Relaxed structures: I4/mmm Ba4Sb2O(001) on Fm-3m Cs2SnCl6(100)

2 cells of Ba4Sb2O(001) on 1 of Cs2SnCl6(100), with [110] along [011]; the film is strained by −2.1% and −2.1% in the plane and +1.4% along its normal. The learned potential PET-MAD placed the film on the substrate, for up to three pairs of terminations. DFT then relaxed up to 6 Å on each side of the interface, with the rest of the substrate held and the rest of the film rigid, and the same atoms of each slab alone.

The interface (24 Ba, 24 Cl, 8 Cs, 6 O, 12 Sb and 4 Sn atoms), relaxed in r2SCAN+rVV10:
78
Lattice="7.2744 0 0 0 7.2744 0 0 0 64" pbc="T T F"
Cl 3.633 3.631 7.657
Cs 3.63 7.272 7.851
Cl 1.907 1.899 10.139
Cl 5.361 1.898 10.135
Sn 3.636 3.632 10.123
Cl 1.911 5.366 10.139
Cl 5.363 5.363 10.132
Cl 3.64 3.636 12.576
Cs 0.003 3.636 12.715
Cs 3.639 7.272 12.773
Cl 7.272 7.273 12.881
Sn 0 0 15.337
Cl 1.734 1.734 15.337
Cl 5.541 1.734 15.337
Cl 1.734 5.541 15.337
Cl 5.541 5.541 15.337
Cl 0 0 17.789
Cs 3.637 0 17.909
Cs 0 3.637 17.909
Cl 3.637 3.637 18.029
Cl 1.904 1.904 20.481
Cl 5.371 1.904 20.481
Sn 3.637 3.637 20.481
Cl 1.904 5.371 20.481
Cl 5.371 5.371 20.481
Cl 3.635 3.639 22.938
Cs 3.632 0.003 23.09
Cs 7.272 3.644 23.05
Cl 7.267 0.008 23.174
Sn 7.266 0.011 25.624
Cl 1.718 1.738 25.664
Cl 5.538 1.737 25.662
Cl 1.718 5.558 25.666
Cl 5.537 5.56 25.665
Cs 7.25 3.652 27.997
Cl 7.272 0.014 28.187
Ba 6.985 0.042 31.255
Ba 3.368 3.687 31.68
Sb 6.998 3.684 32.005
Sb 3.36 0.048 32.09
O 3.358 3.686 34.302
Ba 1.524 1.853 34.614
Ba 5.189 1.852 34.625
Ba 1.526 5.519 34.619
Ba 5.191 5.518 34.623
O 6.994 0.048 34.892
Sb 3.358 0.048 37.195
Sb 6.996 3.685 37.195
Ba 6.993 0.049 37.811
Ba 3.356 3.686 37.811
Ba 3.355 0.051 40.715
Ba 6.992 3.688 40.715
Sb 6.991 0.049 41.333
Sb 3.354 3.686 41.333
O 3.357 0.051 43.889
Ba 1.538 1.868 43.887
Ba 5.177 1.867 43.886
O 6.995 3.688 43.889
Ba 1.54 5.505 43.886
Ba 5.176 5.505 43.887
Sb 6.996 0.048 46.442
Sb 3.358 3.685 46.442
Ba 3.356 0.049 47.058
Ba 6.993 3.686 47.058
Ba 6.992 0.051 49.962
Ba 3.355 3.688 49.962
Sb 3.354 0.049 50.58
Sb 6.991 3.686 50.58
Ba 1.539 1.864 53.262
Ba 5.177 1.868 53.262
Ba 1.54 5.506 53.262
Ba 5.176 5.501 53.262
O 6.998 0.052 53.664
O 3.361 3.69 53.664
Sb 3.358 0.048 55.72
Sb 6.995 3.685 55.72
Ba 6.994 0.049 56.312
Ba 3.357 3.686 56.312

The strained slab of I4/mmm Ba4Sb2O(001) alone (24 Ba, 6 O and 12 Sb atoms), relaxed in r2SCAN+rVV10:
42
Lattice="7.2744 0 0 0 7.2744 0 0 0 38.4" pbc="T T F"
Ba 6.977 0.06 6.806
Ba 3.34 3.697 6.806
Sb 3.34 0.06 7.334
Sb 6.977 3.697 7.334
O 6.977 0.061 9.42
O 3.34 3.698 9.42
Ba 1.522 1.878 9.81
Ba 5.158 1.879 9.81
Ba 1.521 5.516 9.81
Ba 5.159 5.515 9.81
Sb 3.338 0.06 12.503
Sb 6.975 3.698 12.503
Ba 6.972 0.061 13.119
Ba 3.335 3.698 13.119
Ba 3.334 0.063 16.023
Ba 6.972 3.7 16.023
Sb 6.97 0.061 16.641
Sb 3.333 3.699 16.641
O 3.337 0.063 19.197
Ba 1.517 1.88 19.195
Ba 5.156 1.88 19.194
O 6.974 3.7 19.197
Ba 1.519 5.517 19.194
Ba 5.155 5.517 19.195
Sb 6.975 0.06 21.75
Sb 3.338 3.698 21.75
Ba 3.335 0.061 22.366
Ba 6.972 3.698 22.366
Ba 6.972 0.063 25.27
Ba 3.334 3.7 25.27
Sb 3.333 0.061 25.888
Sb 6.97 3.699 25.888
Ba 1.518 1.876 28.57
Ba 5.156 1.881 28.57
Ba 1.519 5.518 28.57
Ba 5.155 5.513 28.57
O 6.977 0.065 28.972
O 3.34 3.702 28.972
Sb 3.337 0.06 31.028
Sb 6.974 3.697 31.028
Ba 6.973 0.061 31.62
Ba 3.336 3.699 31.62
